Relaxed surfaces of NiRuAl2 (P4/mmm)

Miller indices refer to the conventional cell with roughly a = 4.1 Å, c = 3.0 Å. A slab's termination, or an adsorbate's site, needn't be the most stable one. Unless it was free, the lattice is the bulk crystal's, which may come from another functional.

A (111) slab (14 Al, 7 Ni and 7 Ru atoms), relaxed in r2SCAN:
28
Lattice="5.0667 0 0 1.7907 4.7397 0 0 0 26.9116" pbc="T T F"
Al 4.185 1.133 7.146
Al 2.539 3.515 7.146
Ru 1.655 1.144 7.275
Ni 5.066 3.501 7.309
Ni 3.299 2.28 9.293
Al 5.823 2.266 9.282
Al 4.177 4.646 9.282
Ru 6.712 4.639 9.325
Ni 1.496 1.034 11.377
Al 4.023 1.034 11.368
Al 2.389 3.398 11.368
Ru 4.919 3.4 11.379
Ru 3.123 2.159 13.456
Al 5.657 2.159 13.456
Al 4.019 4.529 13.456
Ni 6.552 4.529 13.456
Ru 1.327 0.918 15.533
Al 3.858 0.919 15.544
Al 2.224 3.284 15.544
Ni 4.751 3.284 15.535
Ni 2.948 2.037 17.619
Al 5.491 2.052 17.63
Al 3.86 4.411 17.63
Ru 6.392 4.418 17.587
Ni 1.181 0.816 19.603
Ru 4.591 3.173 19.637
Al 3.708 0.803 19.766
Al 2.062 3.185 19.766

A (100) slab (8 Al, 4 Ni and 4 Ru atoms), relaxed in r2SCAN with the first 8 atoms held:
16
Lattice="3.0121 0 0 0 4.0741 0 0 0 28.6795" pbc="T T F"
Al 1.506 0 11.284
Ru 0 2.037 11.284
Ni 0 0 13.321
Al 1.506 2.037 13.321
Al 1.506 0 15.358
Ru 0 2.037 15.358
Ni 0 0 17.395
Al 1.506 2.037 17.395
Al 1.506 0 7.15
Ru 0 2.037 7.276
Al 1.506 2.037 9.224
Ni 0 0 9.271
Ru 0 2.037 19.403
Al 1.506 0 19.458
Ni 0 0 21.385
Al 1.506 2.037 21.527

A (101) slab (24 Al, 12 Ni and 12 Ru atoms), relaxed in r2SCAN:
48
Lattice="5.0667 0 0 0 8.1483 0 0 0 28.9523" pbc="T T F"
Ru 1.611 6.111 7.335
Al 4.143 6.111 7.322
Al 2.5 0.026 8.384
Al 2.5 4.048 8.384
Ni 5.013 4.117 8.533
Ni 5.013 8.105 8.533
Al 0.877 2.037 9.494
Ru 3.425 2.037 9.589
Al 0.832 6.111 9.644
Ru 3.346 6.111 9.733
Ni 1.749 0.014 10.834
Al 4.291 0.006 10.849
Ni 1.749 4.06 10.834
Al 4.291 4.068 10.849
Al 2.674 2.037 11.998
Ru 0.147 2.037 12.051
Ru 0.134 6.111 12.072
Al 2.658 6.111 12.091
Al 1.04 0 13.258
Ni 3.57 0.007 13.268
Al 1.04 4.074 13.258
Ni 3.57 4.067 13.268
Ru 1.956 2.037 14.452
Al 4.488 2.037 14.468
Ru 1.931 6.111 14.501
Al 4.465 6.111 14.485
Al 2.847 0 15.694
Ni 0.317 4.081 15.684
Al 2.847 4.074 15.694
Ni 0.317 8.142 15.684
Al 1.229 2.037 16.861
Ru 3.752 2.037 16.88
Ru 3.74 6.111 16.901
Al 1.212 6.111 16.954
Ni 2.138 4.088 18.119
Al 4.663 4.08 18.103
Ni 2.138 8.134 18.119
Al 4.663 8.142 18.103
Ru 0.54 2.037 19.219
Al 3.055 2.037 19.308
Ru 0.462 6.111 19.363
Al 3.01 6.111 19.459
Ni 3.941 0.043 20.419
Ni 3.941 4.031 20.419
Al 1.387 4.101 20.569
Al 1.387 8.122 20.569
Ru 2.275 2.037 21.617
Al 4.81 2.037 21.63

A (211) slab (28 Al, 14 Ni and 14 Ru atoms), relaxed in r2SCAN:
56
Lattice="5.0667 0 0 -2.0961 12.6592 0 0 0 25.3329" pbc="T T F"
Ru -0.44 12.179 7.343
Al 2.083 12.185 7.282
Al 0.438 9.978 7.968
Al 4.022 3.737 8.075
Ni 2.968 10.019 8.117
Ni 1.405 3.711 8.189
Ru -0.207 1.455 8.742
Al 2.325 1.501 8.694
Al -1.203 7.76 8.705
Ru 1.328 7.799 8.828
Ni -0.235 5.568 9.516
Al 2.266 5.563 9.459
Al -1.373 11.892 9.575
Ni 1.149 11.876 9.595
Al 2.056 9.635 10.341
Al 0.572 3.311 10.355
Ru 3.115 3.326 10.358
Ru -0.472 9.645 10.37
Ni 1.469 1.087 11.108
Al 4.007 1.078 11.076
Al 0.463 7.404 11.093
Ni 3.01 7.383 11.086
Ru 1.363 5.177 11.902
Al 3.902 5.18 11.852
Al 0.261 11.501 11.905
Ru 2.797 11.504 11.9
Ni -0.305 2.938 12.666
Al 2.228 2.938 12.666
Al -1.353 9.268 12.666
Ni 1.18 9.268 12.666
Ru 3.093 0.7 13.431
Ru -0.437 7.032 13.432
Al 2.099 7.035 13.428
Al 0.554 0.697 13.481
Ni 2.987 4.79 14.225
Al 1.897 11.132 14.24
Ni -0.65 11.153 14.247
Al 0.449 4.799 14.257
Ru 1.341 2.551 14.975
Al 3.884 2.566 14.978
Al 0.304 8.901 14.992
Ru 2.832 8.892 14.963
Ni 1.211 6.66 15.738
Ni 4.691 0.309 15.817
Al 3.733 6.644 15.758
Al 2.19 0.314 15.874
Ru 1.031 10.737 16.505
Ru -0.404 4.422 16.591
Al 2.131 4.376 16.639
Al -1.503 10.776 16.628
Ni 3.051 2.166 17.144
Ni -0.608 8.517 17.216
Al 0.434 2.14 17.258
Al 1.921 8.559 17.365
Ru 2.8 6.357 17.99
Al 0.277 6.351 18.05
